Relaxed structures: Zr2CoGe2

In Zr2CoGe2 at 15 GPa, every Zr atom was replaced by Ti or Hf. Each began in the structure of Zr2CoGe2, and the atoms and the lattice relaxed at 15 GPa within its symmetry.

Ti2CoGe2 (C2/m), at 15 GPa, relaxed in r2SCAN (VASP):
{"group": "C2/m", "cell": {"a": 9.149, "b": 3.701, "c": 8.915, "beta": 116.02}, "sites": [["Co", "4i", 0.213, 0.5, 0.8263], ["Ge", "4i", 0.0428, 0.5, 0.3857], ["Ge", "4i", 0.1504, 0.5, 0.0548], ["Ti", "4i", 0.0075, 0, 0.1745], ["Ti", "4i", 0.1802, 0, 0.6138]]}

Ti2CoGe2 (C2/m), at 15 GPa, relaxed in PBEsol (VASP):
{"group": "C2/m", "cell": {"a": 9.116, "b": 3.693, "c": 8.811, "beta": 116.0}, "sites": [["Co", "4i", 0.2128, 0.5, 0.8283], ["Ge", "4i", 0.0435, 0.5, 0.3858], ["Ge", "4i", 0.1493, 0.5, 0.057], ["Ti", "4i", 0.0069, 0, 0.1753], ["Ti", "4i", 0.1793, 0, 0.6125]]}

Hf2CoGe2 (C2/m), at 15 GPa, relaxed in r2SCAN (VASP) (doubtful):
{"group": "C2/m", "cell": {"a": 9.512, "b": 3.834, "c": 9.251, "beta": 117.27}, "sites": [["Co", "4i", 0.2181, 0.5, 0.8476], ["Ge", "4i", 0.0262, 0.5, 0.3798], ["Ge", "4i", 0.1491, 0.5, 0.0633], ["Hf", "4i", 0.004, 0, 0.1758], ["Hf", "4i", 0.1862, 0, 0.6062]]}

Hf2CoGe2 (C2/m), at 15 GPa, relaxed in PBEsol (VASP):
{"group": "C2/m", "cell": {"a": 9.469, "b": 3.82, "c": 9.196, "beta": 117.16}, "sites": [["Co", "4i", 0.2178, 0.5, 0.8469], ["Ge", "4i", 0.0271, 0.5, 0.3802], ["Ge", "4i", 0.1488, 0.5, 0.063], ["Hf", "4i", 0.0041, 0, 0.1758], ["Hf", "4i", 0.1859, 0, 0.6064]]}
